Relaxed structures: YHOSe

Films of YHOSe with (100) faces were cut to different thicknesses. Each has the bulk's composition, and bare surfaces. Indices refer to the conventional cell of the ordered crystal (P21/m). The in-plane lattice was held at the bulk's, and all atoms relaxed.

YHOSe (P21/m), relaxed in PBEsol:
{"group": "P2_1/m", "cell": {"a": 5.659, "b": 3.95, "c": 6.392, "beta": 114.57}, "sites": [["H", "2e", 0.3537, 0.25, 0.1114], ["O", "2e", 0.1724, 0.25, 0.095], ["Se", "2e", 0.315, 0.25, 0.6476], ["Y", "2e", 0.1453, 0.75, 0.2787]]}

YHOSe (P21/m), relaxed in r2SCAN+D3(BJ)-ATM:
{"group": "P2_1/m", "cell": {"a": 5.692, "b": 3.99, "c": 6.408, "beta": 114.35}, "sites": [["H", "2e", 0.344, 0.25, 0.1039], ["O", "2e", 0.1695, 0.25, 0.0951], ["Se", "2e", 0.3146, 0.25, 0.6487], ["Y", "2e", 0.1475, 0.75, 0.2798]]}

The (100) surface of YHOSe (P21/m), 5.1 Å film, relaxed in HSE06:
8
Lattice="3.9988 0 0 0 6.4586 0 0 0 16.6412" pbc="T T F"
H 2.999 4.359 6.509
Se 2.999 0.765 6.643
O 2.999 3.902 7.359
Y 1 2.485 7.732
Y 2.999 5.677 8.91
O 1 4.261 9.282
Se 1 0.938 9.998
H 1 3.803 10.132

The (100) surface of YHOSe (P21/m), 5.1 Å film, relaxed in PBEsol:
8
Lattice="3.9496 0 0 0 6.3922 0 0 0 16.6412" pbc="T T F"
H 2.962 4.425 6.541
Se 2.962 0.715 6.656
O 2.962 3.858 7.344
Y 0.987 2.471 7.704
Y 2.962 5.607 8.937
O 0.987 4.22 9.297
Se 0.987 0.971 9.986
H 0.987 3.653 10.1

The (100) surface of YHOSe (P21/m), 5.1 Å film, relaxed in r2SCAN:
8
Lattice="4.0072 0 0 0 6.44 0 0 0 16.6412" pbc="T T F"
H 3.005 4.357 6.513
Se 3.005 0.748 6.641
O 3.005 3.887 7.359
Y 1.002 2.48 7.721
Y 3.005 5.659 8.92
O 1.002 4.252 9.282
Se 1.002 0.951 10
H 1.002 3.781 10.129

The (100) surface of YHOSe (P21/m), 5.1 Å film, relaxed in r2SCAN+D3(BJ)-ATM:
8
Lattice="3.9902 0 0 0 6.408 0 0 0 16.6412" pbc="T T F"
H 2.993 4.357 6.52
Se 2.993 0.728 6.638
O 2.993 3.867 7.355
Y 0.998 2.469 7.71
Y 2.993 5.629 8.931
O 0.998 4.231 9.286
Se 0.998 0.962 10.004
H 0.998 3.741 10.121

The (100) surface of YHOSe (P21/m), 10.3 Å film, relaxed in HSE06:
16
Lattice="3.9988 0 0 0 6.4586 0 0 0 21.7884" pbc="T T F"
H 2.999 4.458 6.492
Se 2.999 0.74 6.68
O 2.999 3.895 7.277
Y 1 2.511 7.639
Y 2.999 5.567 8.974
O 1 4.302 9.122
Se 1 1.033 9.98
H 1 4.031 10.054
H 2.999 1.754 11.735
Se 2.999 4.752 11.808
O 2.999 1.483 12.667
Y 1 0.218 12.814
Y 2.999 3.273 14.15
O 1 1.89 14.511
Se 1 5.045 15.109
H 1 1.327 15.297

The (100) surface of YHOSe (P21/m), 10.3 Å film, relaxed in PBEsol:
16
Lattice="3.9496 0 0 0 6.3922 0 0 0 21.7884" pbc="T T F"
H 2.962 4.511 6.543
Se 2.962 0.712 6.705
O 2.962 3.862 7.285
Y 0.987 2.497 7.652
Y 2.962 5.509 9.001
O 0.987 4.253 9.156
Se 0.987 1.045 9.992
H 0.987 3.983 10.107
H 2.962 1.742 11.681
Se 2.962 4.68 11.796
O 2.962 1.472 12.633
Y 0.987 0.216 12.787
Y 2.962 3.228 14.136
O 0.987 1.863 14.503
Se 0.987 5.014 15.083
H 0.987 1.214 15.245

The (100) surface of YHOSe (P21/m), 10.3 Å film, relaxed in r2SCAN:
16
Lattice="4.0072 0 0 0 6.44 0 0 0 21.7884" pbc="T T F"
H 3.005 4.461 6.494
Se 3.005 0.729 6.671
O 3.005 3.885 7.274
Y 1.002 2.506 7.627
Y 3.005 5.554 8.977
O 1.002 4.295 9.12
Se 1.002 1.05 9.983
H 1.002 4.011 10.05
H 3.005 1.757 11.738
Se 3.005 4.718 11.805
O 3.005 1.473 12.669
Y 1.002 0.214 12.811
Y 3.005 3.262 14.161
O 1.002 1.883 14.514
Se 1.002 5.039 15.117
H 1.002 1.307 15.294

The (100) surface of YHOSe (P21/m), 10.3 Å film, relaxed in r2SCAN+D3(BJ)-ATM:
16
Lattice="3.9902 0 0 0 6.408 0 0 0 21.7884" pbc="T T F"
H 2.993 4.464 6.508
Se 2.993 0.718 6.673
O 2.993 3.871 7.275
Y 0.998 2.499 7.624
Y 2.993 5.532 8.988
O 0.998 4.274 9.127
Se 0.998 1.058 9.987
H 0.998 3.98 10.055
H 2.993 1.759 11.734
Se 2.993 4.681 11.801
O 2.993 1.465 12.661
Y 0.998 0.208 12.8
Y 2.993 3.24 14.164
O 0.998 1.868 14.513
Se 0.998 5.021 15.116
H 0.998 1.275 15.281

The (100) surface of YHOSe (P21/m), 15.4 Å film, relaxed in HSE06:
24
Lattice="3.9988 0 0 0 6.4586 0 0 0 26.9356" pbc="T T F"
H 2.999 4.465 6.48
Se 2.999 0.722 6.661
O 2.999 3.885 7.253
Y 1 2.503 7.602
Y 2.999 5.546 8.966
O 1 4.282 9.107
Se 1 1.023 9.937
H 1 4.005 10.037
H 2.999 1.797 11.685
Se 2.999 4.746 11.82
O 2.999 1.477 12.599
Y 1 0.237 12.735
Y 2.999 3.17 14.201
O 1 1.93 14.336
Se 1 5.12 15.115
H 1 1.61 15.251
H 2.999 5.861 16.898
Se 2.999 2.384 16.999
O 2.999 5.584 17.828
Y 1 4.319 17.97
Y 2.999 0.904 19.333
O 1 5.981 19.682
Se 1 2.685 20.275
H 1 5.4 20.456

The (100) surface of YHOSe (P21/m), 15.4 Å film, relaxed in PBEsol:
24
Lattice="3.9496 0 0 0 6.3922 0 0 0 26.9356" pbc="T T F"
H 2.962 4.51 6.55
Se 2.962 0.691 6.705
O 2.962 3.849 7.282
Y 0.987 2.486 7.637
Y 2.962 5.489 9.01
O 0.987 4.233 9.16
Se 0.987 1.036 9.971
H 0.987 3.956 10.109
H 2.962 1.779 11.65
Se 2.962 4.683 11.824
O 2.962 1.472 12.588
Y 0.987 0.234 12.742
Y 2.962 3.138 14.194
O 0.987 1.9 14.348
Se 0.987 5.082 15.111
H 0.987 1.593 15.286
H 2.962 5.809 16.827
Se 2.962 2.337 16.965
O 2.962 5.531 17.775
Y 0.987 4.275 17.926
Y 2.962 0.886 19.298
O 0.987 5.916 19.654
Se 0.987 2.681 20.231
H 0.987 5.255 20.385

The (100) surface of YHOSe (P21/m), 15.4 Å film, relaxed in r2SCAN:
24
Lattice="4.0072 0 0 0 6.44 0 0 0 26.9356" pbc="T T F"
H 3.005 4.47 6.477
Se 3.005 0.716 6.649
O 3.005 3.88 7.248
Y 1.002 2.501 7.589
Y 3.005 5.539 8.965
O 1.002 4.28 9.101
Se 1.002 1.044 9.938
H 1.002 3.991 10.03
H 3.005 1.804 11.686
Se 3.005 4.716 11.811
O 3.005 1.471 12.599
Y 1.002 0.233 12.73
Y 3.005 3.165 14.206
O 1.002 1.926 14.336
Se 1.002 5.121 15.124
H 1.002 1.594 15.249
H 3.005 5.846 16.905
Se 3.005 2.353 16.998
O 3.005 5.557 17.834
Y 1.002 4.299 17.971
Y 3.005 0.896 19.347
O 1.002 5.957 19.688
Se 1.002 2.681 20.287
H 1.002 5.367 20.458

The (100) surface of YHOSe (P21/m), 15.4 Å film, relaxed in r2SCAN+D3(BJ)-ATM:
24
Lattice="3.9902 0 0 0 6.408 0 0 0 26.9356" pbc="T T F"
H 2.993 4.473 6.497
Se 2.993 0.707 6.656
O 2.993 3.867 7.255
Y 0.998 2.496 7.593
Y 2.993 5.518 8.981
O 0.998 4.262 9.115
Se 0.998 1.055 9.948
H 0.998 3.964 10.041
H 2.993 1.806 11.686
Se 2.993 4.684 11.812
O 2.993 1.467 12.597
Y 0.998 0.23 12.727
Y 2.993 3.15 14.208
O 0.998 1.913 14.339
Se 0.998 5.104 15.124
H 0.998 1.574 15.249
H 2.993 5.825 16.894
Se 2.993 2.325 16.987
O 2.993 5.527 17.82
Y 0.998 4.27 17.954
Y 2.993 0.884 19.342
O 0.998 5.921 19.681
Se 0.998 2.673 20.279
H 0.998 5.315 20.439

The (100) surface of YHOSe (P21/m), 20.6 Å film, relaxed in HSE06:
32
Lattice="3.9988 0 0 0 6.4586 0 0 0 32.0828" pbc="T T F"
H 2.999 4.461 6.46
Se 2.999 0.715 6.643
O 2.999 3.879 7.234
Y 1 2.496 7.583
Y 2.999 5.537 8.948
O 1 4.273 9.088
Se 1 1.015 9.915
H 1 3.999 10.02
H 2.999 1.804 11.67
Se 2.999 4.735 11.802
O 2.999 1.473 12.58
Y 1 0.23 12.705
Y 2.999 3.15 14.194
O 1 1.91 14.326
Se 1 5.109 15.073
H 1 1.588 15.24
H 2.999 5.901 16.843
Se 2.999 2.38 17.01
O 2.999 5.578 17.757
Y 1 4.339 17.889
Y 2.999 0.8 19.378
O 1 6.016 19.503
Se 1 2.753 20.28
H 1 5.684 20.413
H 2.999 3.489 22.063
Se 2.999 0.014 22.168
O 2.999 3.215 22.994
Y 1 1.951 23.135
Y 2.999 4.992 24.5
O 1 3.609 24.849
Se 1 0.314 25.44
H 1 3.027 25.623

The (100) surface of YHOSe (P21/m), 20.6 Å film, relaxed in PBEsol:
32
Lattice="3.9496 0 0 0 6.3922 0 0 0 32.0828" pbc="T T F"
H 2.962 4.494 6.552
Se 2.962 0.674 6.707
O 2.962 3.833 7.284
Y 0.987 2.471 7.638
Y 2.962 5.472 9.013
O 0.987 4.217 9.162
Se 0.987 1.02 9.97
H 0.987 3.94 10.111
H 2.962 1.778 11.654
Se 2.962 4.666 11.827
O 2.962 1.462 12.589
Y 0.987 0.223 12.734
Y 2.962 3.119 14.204
O 0.987 1.881 14.356
Se 0.987 5.072 15.092
H 0.987 1.57 15.293
H 2.962 5.841 16.79
Se 2.962 2.34 16.991
O 2.962 5.53 17.726
Y 0.987 4.292 17.879
Y 2.962 0.796 19.349
O 0.987 5.949 19.493
Se 0.987 2.745 20.256
H 0.987 5.633 20.429
H 2.962 3.472 21.972
Se 2.962 6.391 22.113
O 2.962 3.195 22.921
Y 0.987 1.94 23.07
Y 2.962 4.941 24.445
O 0.987 3.578 24.799
Se 0.987 0.345 25.376
H 0.987 2.917 25.531

The (100) surface of YHOSe (P21/m), 20.6 Å film, relaxed in r2SCAN:
32
Lattice="4.0072 0 0 0 6.44 0 0 0 32.0828" pbc="T T F"
H 3.005 4.46 6.453
Se 3.005 0.702 6.624
O 3.005 3.867 7.222
Y 1.002 2.488 7.562
Y 3.005 5.524 8.941
O 1.002 4.266 9.076
Se 1.002 1.032 9.91
H 1.002 3.978 10.006
H 3.005 1.808 11.666
Se 3.005 4.702 11.788
O 3.005 1.464 12.576
Y 1.002 0.224 12.695
Y 3.005 3.145 14.194
O 1.002 1.908 14.32
Se 1.002 5.112 15.079
H 1.002 1.572 15.233
H 3.005 5.894 16.85
Se 3.005 2.354 17.004
O 3.005 5.558 17.762
Y 1.002 4.322 17.888
Y 3.005 0.802 19.388
O 1.002 6.003 19.507
Se 1.002 2.764 20.295
H 1.002 5.659 20.416
H 3.005 3.489 22.077
Se 3.005 6.435 22.173
O 3.005 3.201 23.007
Y 1.002 1.943 23.142
Y 3.005 4.979 24.521
O 1.002 3.6 24.861
Se 1.002 0.325 25.459
H 1.002 3.007 25.63

The (100) surface of YHOSe (P21/m), 20.6 Å film, relaxed in r2SCAN+D3(BJ)-ATM:
32
Lattice="3.9902 0 0 0 6.408 0 0 0 32.0828" pbc="T T F"
H 2.993 4.462 6.478
Se 2.993 0.693 6.637
O 2.993 3.854 7.235
Y 0.998 2.484 7.571
Y 2.993 5.504 8.963
O 0.998 4.248 9.095
Se 0.998 1.043 9.926
H 0.998 3.95 10.021
H 2.993 1.811 11.672
Se 2.993 4.673 11.795
O 2.993 1.462 12.579
Y 0.998 0.224 12.699
Y 2.993 3.133 14.202
O 0.998 1.898 14.329
Se 0.998 5.097 15.084
H 0.998 1.556 15.238
H 2.993 5.874 16.845
Se 2.993 2.332 16.999
O 2.993 5.532 17.754
Y 0.998 4.297 17.881
Y 2.993 0.798 19.384
O 0.998 5.968 19.504
Se 0.998 2.757 20.288
H 0.998 5.619 20.411
H 2.993 3.48 22.061
Se 2.993 6.386 22.157
O 2.993 3.181 22.987
Y 0.998 1.926 23.12
Y 2.993 4.946 24.512
O 0.998 3.576 24.848
Se 0.998 0.328 25.446
H 0.998 2.968 25.605
